Relaxed structures from a DFT study of a free-standing (001) film of 6 cation layers cut from polar orthorhombic (Pca21) Hf0.5Zr0.5O2; polar axis c, Hf and Zr in alternate planes, in-plane lattice relaxed, with areas as cut, with 1 × (OH⁻ added on the positive face and H⁺ added on the negative face) per 26 Å² cell

They can include metastable forms, forms that only their symmetry keeps from distorting, and reference structures, such as a clean host or a free molecule. Many lattices were held, and may come from another functional. Learned potentials proposed many of the starting structures, and made any amorphous part.

A film (2 H, 6 Hf, 25 O and 6 Zr atoms), relaxed in r2SCAN+rVV10:
39
Lattice="5.0381 0 0 -0.0016 5.2489 0 0 0 29.9" pbc="T T F"
H 3.595 4.762 7.025
O 2.868 4.1 7.106
O 4.728 0.699 7.724
O 0.634 3.15 8.198
Zr 3.862 2.483 8.37
Hf 1.314 4.982 8.394
O 2.383 1.244 9.358
O 2.839 3.9 9.63
O 4.599 1.993 10.331
O 0.483 4.69 10.322
Hf 3.69 0.171 10.849
Zr 1.377 2.803 10.771
O 2.292 1.353 12.006
O 2.737 4.002 12.1
O 4.628 0.642 12.738
O 0.417 3.269 12.716
Zr 3.698 2.453 13.321
Hf 1.337 5.058 13.333
O 2.298 1.229 14.564
O 2.722 3.874 14.607
O 4.63 1.952 15.234
O 0.361 4.577 15.2
Hf 3.662 0.17 15.848
Zr 1.348 2.786 15.839
O 2.314 1.375 17.098
O 2.725 4.024 17.141
O 4.666 0.672 17.718
O 0.401 3.298 17.736
Zr 3.716 2.463 18.352
Hf 1.299 5.051 18.417
O 2.338 1.247 19.558
O 2.747 3.87 19.659
O 4.728 1.919 20.314
O 0.352 4.574 20.318
Hf 3.575 0.213 20.844
Zr 1.5 2.706 20.922
O 2.448 1.436 22.064
O 2.688 4.117 22.215
H 2.288 4.696 22.875

A film (2 H, 6 Hf, 25 O and 6 Zr atoms), relaxed in r2SCAN+rVV10:
39
Lattice="5.0381 0 0 -0.0016 5.2489 0 0 0 29.8" pbc="T T F"
H 3.587 4.757 7.014
O 2.861 4.095 7.096
O 4.719 0.695 7.713
O 0.626 3.146 8.186
Zr 3.855 2.479 8.361
Hf 1.306 4.978 8.381
O 2.373 1.239 9.349
O 2.829 3.897 9.618
O 4.589 1.99 10.321
O 0.473 4.686 10.31
Hf 3.68 0.167 10.837
Zr 1.368 2.801 10.761
O 2.28 1.349 11.999
O 2.725 3.999 12.084
O 4.614 0.636 12.727
O 0.404 3.268 12.701
Zr 3.689 2.45 13.31
Hf 1.328 5.056 13.317
O 2.28 1.227 14.563
O 2.705 3.872 14.581
O 4.615 1.951 15.217
O 0.347 4.573 15.188
Hf 3.649 0.164 15.828
Zr 1.336 2.788 15.83
O 2.288 1.371 17.119
O 2.698 4.021 17.092
O 4.633 0.667 17.694
O 0.368 3.301 17.727
Hf 1.303 5.082 18.345
Zr 3.721 2.43 18.393
O 2.67 3.895 19.548
O 2.248 1.227 19.64
O 4.636 1.924 20.333
O 0.261 4.548 20.266
Hf 3.507 0.102 20.874
Zr 1.44 2.851 20.86
O 2.559 4.063 22.047
O 2.445 1.477 22.198
H 2.88 2.106 22.786

A film (2 H, 6 Hf, 25 O and 6 Zr atoms), relaxed in r2SCAN+rVV10:
39
Lattice="5.0381 0 0 -0.0016 5.2489 0 0 0 29.9" pbc="T T F"
H 1.447 1.99 6.995
O 2.152 1.319 7.12
O 0.388 3.292 7.769
O 4.45 0.523 8.188
Zr 3.759 2.332 8.383
Hf 1.207 5.071 8.435
O 2.704 3.874 9.4
O 2.228 1.238 9.652
O 0.432 4.593 10.346
O 4.558 2.03 10.359
Hf 3.672 0.165 10.816
Zr 1.363 2.767 10.869
O 2.763 3.979 12.044
O 2.326 1.329 12.126
O 4.67 0.62 12.72
O 0.459 3.24 12.795
Zr 3.727 2.413 13.353
Hf 1.369 5.048 13.363
O 2.332 1.203 14.624
O 2.76 3.855 14.611
O 0.397 4.562 15.237
O 4.665 1.922 15.26
Hf 3.695 0.146 15.886
Zr 1.38 2.768 15.864
O 2.343 1.357 17.139
O 2.753 4 17.165
O 4.693 0.65 17.755
O 0.427 3.277 17.76
Zr 3.745 2.442 18.387
Hf 1.328 5.029 18.445
O 2.363 1.225 19.593
O 2.771 3.849 19.688
O 4.753 1.897 20.348
O 0.377 4.551 20.347
Hf 3.6 0.191 20.876
Zr 1.524 2.683 20.954
O 2.471 1.411 22.096
O 2.716 4.093 22.246
H 2.316 4.673 22.905

A film (2 H, 6 Hf, 25 O and 6 Zr atoms), relaxed in r2SCAN+rVV10 with the lattice free:
39
Lattice="4.9815 0.0593 0 0.0602 5.2822 0 0 0 29.9" pbc="T T F"
H 3.623 4.829 6.976
O 2.9 4.167 7.072
O 4.687 0.774 7.659
O 0.672 3.189 8.178
Zr 3.854 2.541 8.34
Hf 1.368 5.026 8.366
O 2.367 1.275 9.329
O 2.861 3.959 9.606
O 4.574 2.048 10.305
O 0.528 4.73 10.293
Zr 1.384 2.844 10.743
Hf 3.628 0.22 10.827
O 2.263 1.398 11.988
O 2.755 4.063 12.071
O 4.575 0.702 12.715
O 0.448 3.304 12.705
Zr 3.687 2.512 13.3
Hf 1.39 5.105 13.321
O 2.277 1.268 14.542
O 2.745 3.931 14.593
O 4.594 2.021 15.235
O 0.41 4.616 15.185
Hf 3.605 0.221 15.84
Zr 1.357 2.827 15.826
O 2.289 1.418 17.092
O 2.743 4.086 17.123
O 4.618 0.727 17.705
O 0.438 3.33 17.748
Zr 3.709 2.516 18.346
Hf 1.359 5.096 18.413
O 2.314 1.285 19.549
O 2.771 3.927 19.656
O 4.687 1.985 20.309
O 0.41 4.609 20.331
Hf 3.525 0.256 20.853
Zr 1.501 2.75 20.909
O 2.421 1.477 22.072
O 2.735 4.162 22.202
H 2.36 4.677 22.924
